Relaxed structures: PbCdBr2I2

In PbCdBr2I2, a fraction x of the Pb atoms was replaced by Sn. Every composition used one cell of 12 atoms with 2 of these sites, and the atoms and the lattice relaxed.

PbCdBr2I2 (P-1), relaxed in r2SCAN+rVV10:
{"group": "P-1", "cell": {"a": 4.286, "b": 7.551, "c": 7.858, "alpha": 62.27, "beta": 74.17, "gamma": 89.99}, "sites": [["Br", "2i", 0.3795, 0.6933, 0.2411], ["Cd", "1e", 0.5, 0.5, 0], ["I", "2i", 0.1346, 0.774, 0.7309], ["Pb", "1a", 0, 0, 0]]}

PbCdBr2I2 (started in P-1), relaxed in rVV10 (doubtful: it relaxed to a cell whose proportions differ from the given one's by over 8%):
{"group": "C2/m", "cell": {"a": 15.035, "b": 4.346, "c": 7.649, "beta": 119.82}, "sites": [["Br", "4i", 0.1252, 0.5, 0.3104], ["Cd", "2d", 0, 0.5, 0.5], ["I", "4i", 0.1386, 0, 0.7788], ["Pb", "2a", 0, 0, 0]]}

SnCdBr2I2 (C2/m), relaxed in r2SCAN+rVV10:
{"group": "C2/m", "cell": {"a": 15.136, "b": 4.248, "c": 7.453, "beta": 118.45}, "sites": [["Br", "4i", 0.1196, 0.5, 0.3001], ["Cd", "2d", 0, 0.5, 0.5], ["I", "4i", 0.134, 0, 0.776], ["Sn", "2a", 0, 0, 0]]}

SnCdBr2I2 (C2/m), relaxed in rVV10 (doubtful: it relaxed to a cell whose proportions differ from the given one's by over 8%):
{"group": "C2/m", "cell": {"a": 15.053, "b": 4.312, "c": 7.564, "beta": 119.41}, "sites": [["Br", "4i", 0.1242, 0.5, 0.3043], ["Cd", "2d", 0, 0.5, 0.5], ["I", "4i", 0.138, 0, 0.7804], ["Sn", "2a", 0, 0, 0]]}
